Relaxed structures: Pnma BaCu2Se2(101) on R-3m Bi2Te2Se(0001)

1 cell of BaCu2Se2(101) on 4 of Bi2Te2Se(0001), with [010] along [1-210]; the film is strained by +3.9% and +3.1% in the plane and −3.0% along its normal. The learned potential PET-MAD placed the film on the substrate, for up to three pairs of terminations. DFT then relaxed up to 6 Å on each side of the interface, with the rest of the substrate held and the rest of the film rigid, and the same atoms of each slab alone.

The interface (16 Ba, 24 Bi, 32 Cu, 44 Se and 24 Te atoms), relaxed in r2SCAN+rVV10:
140
Lattice="4.3063 0 0 0 14.9175 0 0 0 71.68" pbc="T T F"
Te 0.008 0.005 7.5
Te 2.162 3.734 7.5
Te 0.008 7.463 7.5
Te 2.162 11.193 7.5
Bi 2.159 1.248 9.255
Bi 0.006 4.977 9.255
Bi 2.159 8.707 9.255
Bi 0.006 12.436 9.255
Se 0.005 2.49 11.106
Se 2.158 6.219 11.106
Se 0.005 9.948 11.106
Se 2.158 13.678 11.106
Bi 0 0 12.943
Bi 2.153 3.729 12.943
Bi 0 7.459 12.943
Bi 2.153 11.188 12.943
Te 2.153 1.243 14.701
Te 0 4.973 14.701
Te 2.153 8.702 14.701
Te 0 12.431 14.701
Te 0 2.486 17.806
Te 2.153 6.216 17.806
Te 0 9.945 17.806
Te 2.153 13.674 17.806
Bi 0 0 19.564
Bi 2.153 3.729 19.564
Bi 0 7.459 19.564
Bi 2.153 11.188 19.564
Se 2.153 1.243 21.411
Se 0 4.973 21.411
Se 2.153 8.702 21.411
Se 0 12.431 21.411
Bi 0 2.486 23.257
Bi 2.153 6.216 23.257
Bi 0 9.945 23.257
Bi 2.153 13.674 23.257
Te 0 0 25.016
Te 2.153 3.729 25.016
Te 0 7.459 25.016
Te 2.153 11.188 25.016
Te 2.153 1.243 28.12
Te 0 4.973 28.12
Te 2.153 8.702 28.12
Te 0 12.431 28.12
Bi 0 2.486 29.879
Bi 2.153 6.216 29.879
Bi 0 9.945 29.879
Bi 2.153 13.674 29.879
Se 0 7.397 31.627
Se 4.305 14.893 31.675
Se 2.152 11.182 31.788
Se 2.151 3.871 31.851
Bi 2.153 8.588 33.472
Bi 4.305 12.517 33.527
Bi 2.153 1.31 33.561
Bi 4.304 4.971 33.743
Te 0 9.89 35.06
Te 0 2.439 35.345
Te 2.151 13.781 35.336
Te 2.149 6.209 35.656
Se 2.161 10.944 37.516
Se 2.138 2.889 38.113
Cu 0.011 11.788 38.059
Cu 2.139 5.309 38.223
Ba 4.305 8.597 38.321
Cu 4.291 2.686 39.068
Ba 2.129 14.808 39.267
Se 4.29 5.735 39.479
Cu 2.129 11.192 39.95
Se 4.278 12.598 40.283
Se 2.14 8.875 40.91
Se 4.286 1.6 41.263
Cu 4.283 7.332 41.385
Ba 2.136 4.336 41.527
Cu 4.289 14.221 42.111
Cu 2.132 1.016 42.498
Ba 4.29 10.753 42.853
Cu 2.133 7.716 43.089
Se 2.135 13.552 43.257
Se 4.29 6.267 43.565
Se 2.137 2.688 44.327
Cu 4.293 3.963 44.53
Se 2.138 9.468 44.905
Ba 4.289 0.378 45.234
Cu 2.139 12.265 45.335
Cu 4.292 9.397 46.059
Ba 2.14 6.369 46.161
Se 4.292 12.194 46.488
Cu 2.14 2.78 46.868
Se 4.291 4.054 47.069
Se 2.136 0.472 47.826
Se 4.293 8.108 48.133
Cu 4.288 13.951 48.306
Ba 2.138 10.908 48.547
Cu 4.287 5.691 48.927
Cu 2.138 7.605 49.376
Ba 4.29 2.384 49.763
Cu 2.133 14.265 49.999
Se 2.135 5.183 50.167
Se 4.29 12.815 50.475
Se 2.137 9.237 51.237
Cu 4.293 10.511 51.441
Se 2.138 1.099 51.815
Ba 4.289 6.926 52.145
Cu 2.139 3.896 52.245
Cu 4.292 1.028 52.969
Ba 2.14 12.918 53.071
Se 4.292 3.825 53.398
Cu 2.14 9.329 53.779
Se 4.291 10.603 53.979
Se 2.136 7.021 54.736
Se 4.293 14.657 55.043
Cu 4.288 5.582 55.216
Ba 2.138 2.539 55.458
Cu 4.287 12.24 55.837
Cu 2.138 14.154 56.286
Ba 4.29 8.932 56.674
Cu 2.133 5.896 56.91
Se 2.135 11.732 57.078
Se 4.29 4.447 57.386
Se 2.137 0.868 58.148
Cu 4.293 2.142 58.351
Se 2.138 7.647 58.725
Ba 4.289 13.475 59.055
Cu 2.139 10.444 59.156
Ba 2.138 4.542 59.93
Cu 4.293 7.554 59.946
Se 4.292 10.376 60.299
Cu 2.139 1.048 60.639
Se 4.29 2.3 60.837
Se 2.132 13.746 61.703
Cu 4.305 12.133 62.025
Se 4.292 6.411 62.142
Ba 2.139 9.071 62.4
Cu 4.285 3.849 62.84
Cu 2.135 5.349 62.946
Ba 4.288 0.656 63.457
Cu 2.15 12.125 63.57
Se 2.134 3.201 63.971
Se 4.303 11.227 64.237

The strained slab of Pnma BaCu2Se2(101) alone (16 Ba, 32 Cu and 32 Se atoms), relaxed in r2SCAN+rVV10:
80
Lattice="4.3063 0 0 0 14.9175 0 0 0 40.32" pbc="T T F"
Se 2.229 10.895 6.66
Se 2.241 2.627 7.204
Cu 0.083 11.704 7.359
Ba 0.062 8.677 7.828
Cu 1.623 4.677 8.036
Cu 0.077 2.599 8.268
Ba 2.168 14.784 8.734
Se 4.029 5.74 8.885
Cu 2.188 11.188 9.133
Se 0.015 12.52 9.619
Se 2.163 8.916 10.325
Se 4.297 1.589 10.622
Cu 4.113 7.274 10.799
Ba 2.043 4.331 11.032
Cu 4.291 14.193 11.486
Cu 2.134 1.022 11.895
Ba 4.288 10.754 12.263
Cu 2.132 7.718 12.499
Se 2.133 13.554 12.667
Se 4.288 6.268 12.975
Se 2.135 2.69 13.737
Cu 4.291 3.964 13.94
Se 2.136 9.469 14.315
Ba 4.287 0.379 14.644
Cu 2.137 12.266 14.745
Cu 4.29 9.399 15.469
Ba 2.138 6.371 15.571
Se 4.29 12.196 15.898
Cu 2.138 2.782 16.278
Se 4.289 4.056 16.479
Se 2.134 0.474 17.236
Se 4.291 8.11 17.543
Cu 4.286 13.952 17.716
Ba 2.136 10.909 17.957
Cu 4.286 5.693 18.337
Cu 2.136 7.607 18.786
Ba 4.288 2.385 19.174
Cu 2.132 14.266 19.41
Se 2.133 5.185 19.577
Se 4.288 12.817 19.886
Se 2.135 9.238 20.648
Cu 4.291 10.513 20.851
Se 2.136 1.1 21.225
Ba 4.287 6.928 21.555
Cu 2.137 3.897 21.656
Cu 4.29 1.03 22.379
Ba 2.138 12.919 22.481
Se 4.29 3.827 22.808
Cu 2.138 9.33 23.189
Se 4.289 10.604 23.389
Se 2.134 7.022 24.146
Se 4.291 14.659 24.453
Cu 4.286 5.583 24.626
Ba 2.136 2.54 24.868
Cu 4.286 12.241 25.247
Cu 2.136 14.155 25.697
Ba 4.288 8.934 26.084
Cu 2.132 5.897 26.32
Se 2.133 11.733 26.488
Se 4.288 4.448 26.796
Se 2.135 0.869 27.558
Cu 4.291 2.144 27.761
Se 2.136 7.649 28.136
Ba 4.287 13.476 28.465
Cu 2.137 10.446 28.566
Ba 2.137 4.543 29.34
Cu 4.291 7.556 29.356
Se 4.29 10.378 29.709
Cu 2.137 1.05 30.049
Se 4.288 2.301 30.248
Se 2.131 13.748 31.113
Cu 4.303 12.135 31.435
Se 4.29 6.412 31.552
Ba 2.138 9.073 31.81
Cu 4.284 3.85 32.251
Cu 2.134 5.351 32.356
Ba 4.286 0.658 32.867
Cu 2.148 12.126 32.98
Se 2.132 3.203 33.381
Se 4.301 11.229 33.648

The interface (16 Ba, 24 Bi, 32 Cu, 44 Se and 24 Te atoms), relaxed in r2SCAN+rVV10:
140
Lattice="4.3063 0 0 0 14.9175 0 0 0 71.68" pbc="T T F"
Te 0.008 0.005 7.289
Te 2.162 3.734 7.289
Te 0.008 7.463 7.289
Te 2.162 11.193 7.289
Bi 2.159 1.248 9.044
Bi 0.006 4.977 9.044
Bi 2.159 8.707 9.044
Bi 0.006 12.436 9.044
Se 0.005 2.49 10.895
Se 2.158 6.219 10.895
Se 0.005 9.948 10.895
Se 2.158 13.678 10.895
Bi 0 0 12.731
Bi 2.153 3.729 12.731
Bi 0 7.459 12.731
Bi 2.153 11.188 12.731
Te 2.153 1.243 14.49
Te 0 4.973 14.49
Te 2.153 8.702 14.49
Te 0 12.431 14.49
Te 0 2.486 17.594
Te 2.153 6.216 17.594
Te 0 9.945 17.594
Te 2.153 13.674 17.594
Bi 0 0 19.353
Bi 2.153 3.729 19.353
Bi 0 7.459 19.353
Bi 2.153 11.188 19.353
Se 2.153 1.243 21.2
Se 0 4.973 21.2
Se 2.153 8.702 21.2
Se 0 12.431 21.2
Bi 0 2.486 23.046
Bi 2.153 6.216 23.046
Bi 0 9.945 23.046
Bi 2.153 13.674 23.046
Te 0 0 24.805
Te 2.153 3.729 24.805
Te 0 7.459 24.805
Te 2.153 11.188 24.805
Te 2.153 1.243 27.909
Te 0 4.973 27.909
Te 2.153 8.702 27.909
Te 0 12.431 27.909
Bi 0 2.486 29.668
Bi 2.153 6.216 29.668
Bi 0 9.945 29.668
Bi 2.153 13.674 29.668
Se 2.157 11.128 31.431
Se 2.142 3.691 31.486
Se 4.301 0.092 31.593
Se 4.3 7.478 31.553
Bi 4.299 4.972 33.297
Bi 4.305 12.347 33.26
Bi 2.143 1.234 33.444
Bi 2.145 8.784 33.377
Te 2.141 6.241 35.001
Te 2.157 13.536 34.997
Te 4.297 9.995 35.177
Te 4.295 2.557 35.268
Se 2.116 0.418 37.687
Cu 4.263 1.525 37.796
Se 4.2 7.417 37.779
Ba 2.02 4.769 38.176
Cu 4.205 9.613 38.658
Cu 2.047 8.08 38.836
Ba 4.203 13.309 39.31
Se 2.048 10.639 39.512
Cu 1.839 1.501 39.751
Se 4.15 3 39.956
Se 2.046 6.472 40.828
Cu 4.202 5.221 41.007
Se 2.031 14.611 41.441
Ba 4.193 8.752 41.693
Cu 2.036 11.727 41.734
Cu 4.188 14.668 42.525
Ba 2.035 2.778 42.627
Se 4.187 11.871 42.954
Cu 2.035 6.367 43.335
Se 4.186 5.093 43.535
Se 2.031 8.675 44.292
Se 4.188 1.039 44.599
Cu 4.183 10.114 44.772
Ba 2.033 13.157 45.013
Cu 4.183 3.456 45.393
Cu 2.033 1.542 45.842
Ba 4.185 6.764 46.23
Cu 2.029 9.8 46.466
Se 2.03 3.964 46.634
Se 4.185 11.249 46.942
Se 2.032 14.828 47.704
Cu 4.188 13.553 47.907
Se 2.033 8.049 48.282
Ba 4.185 2.221 48.611
Cu 2.034 5.252 48.712
Cu 4.188 8.119 49.436
Ba 2.035 11.147 49.538
Se 4.187 5.322 49.865
Cu 2.035 14.736 50.245
Se 4.186 13.462 50.446
Se 2.031 2.127 51.202
Se 4.188 9.408 51.51
Cu 4.183 3.566 51.682
Ba 2.033 6.609 51.924
Cu 4.183 11.825 52.304
Cu 2.033 9.911 52.753
Ba 4.185 0.215 53.14
Cu 2.029 3.252 53.376
Se 2.03 12.333 53.544
Se 4.185 4.701 53.852
Se 2.032 8.28 54.614
Cu 4.188 7.005 54.818
Se 2.033 1.5 55.192
Ba 4.185 10.59 55.522
Cu 2.034 13.62 55.622
Cu 4.188 1.57 56.346
Ba 2.035 4.598 56.448
Se 4.187 13.691 56.775
Cu 2.035 8.187 57.156
Se 4.186 6.914 57.356
Se 2.031 10.495 58.113
Se 4.188 2.859 58.42
Cu 4.183 11.935 58.593
Ba 2.033 0.06 58.834
Cu 4.183 5.277 59.214
Cu 2.032 3.461 59.592
Ba 4.18 8.569 60.029
Cu 2.026 11.533 60.308
Se 2.033 5.806 60.472
Se 4.186 13.108 60.753
Se 2.035 1.808 61.497
Cu 4.186 0.471 61.928
Se 2.02 9.931 62.199
Ba 4.19 4.075 62.356
Cu 2.046 6.84 62.762
Cu 4.165 9.069 63.032
Ba 2.031 12.891 63.244
Cu 2.026 1.04 63.774
Se 4.199 6.873 63.839
Se 4.182 0.169 64.424

The strained slab of Pnma BaCu2Se2(101) alone (16 Ba, 32 Cu and 32 Se atoms), relaxed in r2SCAN+rVV10:
80
Lattice="4.3063 0 0 0 14.9175 0 0 0 40.32" pbc="T T F"
Se 2.044 0.502 6.66
Se 4.182 7.426 6.93
Cu 4.202 1.375 7.364
Ba 2.027 4.901 7.449
Cu 4.183 9.556 7.953
Cu 2.029 8.111 8.051
Ba 4.187 13.304 8.504
Se 2.031 10.633 8.755
Cu 2.05 1.402 8.856
Se 4.177 3.053 9.193
Se 2.029 6.521 10.07
Cu 4.183 5.272 10.257
Se 2.032 14.614 10.628
Ba 4.182 8.776 10.945
Cu 2.03 11.758 10.957
Cu 4.184 14.67 11.748
Ba 2.032 2.781 11.851
Se 4.184 11.873 12.178
Cu 2.032 6.37 12.558
Se 4.183 5.096 12.759
Se 2.028 8.678 13.515
Se 4.184 1.042 13.823
Cu 4.18 10.117 13.995
Ba 2.03 13.16 14.237
Cu 4.179 3.459 14.617
Cu 2.03 1.545 15.066
Ba 4.182 6.767 15.453
Cu 2.025 9.803 15.689
Se 2.027 3.967 15.857
Se 4.182 11.252 16.165
Se 2.029 14.831 16.927
Cu 4.185 13.556 17.13
Se 2.03 8.052 17.505
Ba 4.181 2.224 17.834
Cu 2.03 5.254 17.935
Cu 4.184 8.122 18.659
Ba 2.032 11.15 18.761
Se 4.184 5.325 19.088
Cu 2.032 14.739 19.468
Se 4.183 13.465 19.669
Se 2.028 2.129 20.426
Se 4.184 9.411 20.733
Cu 4.18 3.568 20.906
Ba 2.03 6.611 21.147
Cu 4.179 11.828 21.527
Cu 2.03 9.914 21.976
Ba 4.182 0.218 22.364
Cu 2.025 3.255 22.6
Se 2.027 12.336 22.767
Se 4.182 4.704 23.076
Se 2.029 8.282 23.838
Cu 4.185 7.008 24.041
Se 2.03 1.503 24.415
Ba 4.181 10.593 24.745
Cu 2.03 13.623 24.846
Cu 4.184 1.573 25.569
Ba 2.032 4.601 25.671
Se 4.184 13.694 25.998
Cu 2.032 8.19 26.379
Se 4.183 6.916 26.579
Se 2.028 10.498 27.336
Se 4.184 2.862 27.644
Cu 4.18 11.937 27.816
Ba 2.03 0.063 28.058
Cu 4.179 5.279 28.438
Cu 2.028 3.464 28.815
Ba 4.177 8.572 29.252
Cu 2.022 11.536 29.532
Se 2.029 5.808 29.695
Se 4.182 13.111 29.976
Se 2.032 1.811 30.72
Cu 4.183 0.473 31.151
Se 2.016 9.933 31.422
Ba 4.186 4.078 31.58
Cu 2.042 6.842 31.986
Cu 4.162 9.072 32.255
Ba 2.027 12.894 32.467
Cu 2.022 1.043 32.997
Se 4.196 6.876 33.062
Se 4.179 0.172 33.648

The interface (16 Ba, 24 Bi, 32 Cu, 44 Se and 24 Te atoms), relaxed in r2SCAN+rVV10:
140
Lattice="4.3063 0 0 0 14.9175 0 0 0 71.68" pbc="T T F"
Te 0.008 0.005 6.757
Te 2.162 3.734 6.757
Te 0.008 7.463 6.757
Te 2.162 11.193 6.757
Bi 2.159 1.248 8.512
Bi 0.006 4.977 8.512
Bi 2.159 8.707 8.512
Bi 0.006 12.436 8.512
Se 0.005 2.49 10.363
Se 2.158 6.219 10.363
Se 0.005 9.948 10.363
Se 2.158 13.678 10.363
Bi 0 0 12.199
Bi 2.153 3.729 12.199
Bi 0 7.459 12.199
Bi 2.153 11.188 12.199
Te 2.153 1.243 13.958
Te 0 4.973 13.958
Te 2.153 8.702 13.958
Te 0 12.431 13.958
Te 0 2.486 17.062
Te 2.153 6.216 17.062
Te 0 9.945 17.062
Te 2.153 13.674 17.062
Bi 0 0 18.821
Bi 2.153 3.729 18.821
Bi 0 7.459 18.821
Bi 2.153 11.188 18.821
Se 2.153 1.243 20.668
Se 0 4.973 20.668
Se 2.153 8.702 20.668
Se 0 12.431 20.668
Bi 0 2.486 22.514
Bi 2.153 6.216 22.514
Bi 0 9.945 22.514
Bi 2.153 13.674 22.514
Te 0 0 24.273
Te 2.153 3.729 24.273
Te 0 7.459 24.273
Te 2.153 11.188 24.273
Te 2.153 1.243 27.377
Te 0 4.973 27.377
Te 2.153 8.702 27.377
Te 0 12.431 27.377
Bi 0 2.486 29.136
Bi 2.153 6.216 29.136
Bi 0 9.945 29.136
Bi 2.153 13.674 29.136
Se 4.304 7.526 30.939
Se 2.149 11.177 30.949
Se 4.304 0.015 31.023
Se 2.151 3.676 31.012
Bi 4.303 4.995 32.845
Bi 2.149 8.646 32.777
Bi 4.301 12.377 32.796
Bi 2.148 1.316 32.854
Te 4.302 9.871 34.541
Te 4.302 2.602 34.603
Te 2.15 6.226 34.607
Te 2.145 13.579 34.602
Se 4.285 0.439 36.913
Ba 4.286 11.967 37.461
Cu 2.131 14.707 37.496
Se 2.142 9.521 38.185
Cu 4.294 8.392 38.375
Se 0.021 5.995 39.015
Se 2.106 13.487 39.581
Cu 2.195 5.089 39.756
Ba 4.249 1.511 39.867
Cu 2.164 11.085 40.096
Cu 4.253 13.005 40.702
Ba 2.135 7.988 41.081
Cu 0.053 5.004 41.229
Se 4.299 10.608 41.444
Se 2.089 3.343 41.584
Se 4.272 14.72 42.51
Cu 2.122 1.078 42.713
Se 4.273 6.582 43.087
Ba 2.118 12.41 43.417
Cu 4.274 9.38 43.518
Cu 2.121 6.512 44.241
Ba 4.275 3.484 44.343
Se 2.121 9.309 44.67
Cu 4.275 14.813 45.051
Se 2.12 1.169 45.251
Se 4.271 12.505 46.008
Se 2.122 5.223 46.315
Cu 2.117 11.065 46.488
Ba 4.273 8.023 46.73
Cu 2.116 2.806 47.109
Cu 4.273 4.72 47.559
Ba 2.119 14.416 47.946
Cu 4.269 11.379 48.182
Se 4.27 2.298 48.35
Se 2.119 9.93 48.658
Se 4.272 6.351 49.42
Cu 2.122 7.626 49.623
Se 4.273 13.131 49.998
Ba 2.118 4.041 50.327
Cu 4.274 1.011 50.428
Cu 2.121 13.061 51.152
Ba 4.275 10.033 51.254
Se 2.121 0.94 51.581
Cu 4.275 6.444 51.961
Se 2.12 7.717 52.162
Se 4.271 4.136 52.919
Se 2.122 11.772 53.226
Cu 2.117 2.697 53.399
Ba 4.273 14.571 53.64
Cu 2.116 9.354 54.02
Cu 4.273 11.268 54.469
Ba 2.119 6.047 54.856
Cu 4.269 3.01 55.092
Se 4.27 8.847 55.26
Se 2.119 1.561 55.569
Se 4.272 12.9 56.33
Cu 2.122 14.175 56.534
Se 4.273 4.762 56.908
Ba 2.118 10.589 57.238
Cu 4.274 7.559 57.339
Cu 2.121 4.692 58.062
Ba 4.275 1.664 58.164
Se 2.121 7.489 58.491
Cu 4.275 12.992 58.872
Se 2.12 14.266 59.072
Se 2.119 3.471 60.138
Se 4.271 10.777 60.052
Cu 2.106 9.178 60.291
Ba 4.272 6.099 60.465
Cu 2.118 1.06 60.803
Cu 4.269 3.016 61.419
Cu 4.259 8.988 61.798
Ba 2.119 12.669 61.856
Se 4.272 0.571 61.983
Se 2.111 8.045 62.487
Cu 2.121 5.679 63.131
Se 4.271 4.527 63.398
Ba 2.118 2.094 63.957
Cu 4.277 14.296 64.141
Se 2.125 13.859 64.951

The strained slab of Pnma BaCu2Se2(101) alone (16 Ba, 32 Cu and 32 Se atoms), relaxed in r2SCAN+rVV10:
80
Lattice="4.3063 0 0 0 14.9175 0 0 0 43.2" pbc="T T F"
Se 4.27 0.24 7.449
Cu 2.117 14.719 8.203
Ba 4.268 12.002 8.415
Se 2.115 9.561 9.004
Cu 4.268 8.43 9.259
Se 4.269 6.051 9.884
Se 2.117 13.512 10.408
Ba 4.268 1.405 10.526
Cu 2.116 5.118 10.592
Cu 2.11 11.099 10.962
Cu 4.271 13.015 11.565
Ba 2.116 7.991 11.908
Cu 4.27 4.939 12.061
Se 2.115 3.312 12.332
Se 4.266 10.614 12.257
Se 4.269 14.736 13.317
Cu 2.119 1.093 13.521
Se 4.27 6.598 13.895
Ba 2.115 12.425 14.225
Cu 4.271 9.395 14.325
Cu 2.118 6.528 15.049
Ba 4.272 3.5 15.151
Se 2.118 9.325 15.478
Cu 4.272 14.828 15.858
Se 2.117 1.184 16.059
Se 4.268 12.52 16.816
Se 2.119 5.239 17.123
Cu 2.114 11.081 17.296
Ba 4.27 8.038 17.537
Cu 2.114 2.821 17.917
Cu 4.27 4.735 18.366
Ba 2.116 14.431 18.754
Cu 4.266 11.395 18.99
Se 4.267 2.313 19.157
Se 2.116 9.946 19.466
Se 4.269 6.367 20.228
Cu 2.119 7.642 20.431
Se 4.27 13.146 20.805
Ba 2.115 4.056 21.135
Cu 4.271 1.026 21.236
Cu 2.118 13.076 21.959
Ba 4.272 10.048 22.061
Se 2.118 0.956 22.389
Cu 4.272 6.459 22.769
Se 2.117 7.733 22.97
Se 4.268 4.151 23.726
Se 2.119 11.787 24.034
Cu 2.114 2.712 24.206
Ba 4.27 14.587 24.448
Cu 2.114 9.37 24.828
Cu 4.27 11.284 25.277
Ba 2.116 6.062 25.664
Cu 4.266 3.026 25.9
Se 4.267 8.862 26.068
Se 2.116 1.577 26.376
Se 4.269 12.915 27.138
Cu 2.119 14.19 27.341
Se 4.27 4.777 27.716
Ba 2.115 10.605 28.045
Cu 4.271 7.575 28.146
Cu 2.118 4.707 28.87
Ba 4.272 1.679 28.972
Se 2.118 7.504 29.299
Cu 4.272 13.008 29.679
Se 2.117 14.281 29.88
Se 2.116 3.487 30.945
Se 4.268 10.793 30.86
Cu 2.103 9.194 31.099
Ba 4.269 6.114 31.272
Cu 2.115 1.076 31.611
Cu 4.267 3.032 32.227
Cu 4.256 9.004 32.605
Ba 2.116 12.684 32.664
Se 4.269 0.587 32.791
Se 2.108 8.06 33.295
Cu 2.118 5.695 33.939
Se 4.268 4.543 34.206
Ba 2.115 2.109 34.764
Cu 4.274 14.312 34.948
Se 2.122 13.874 35.758
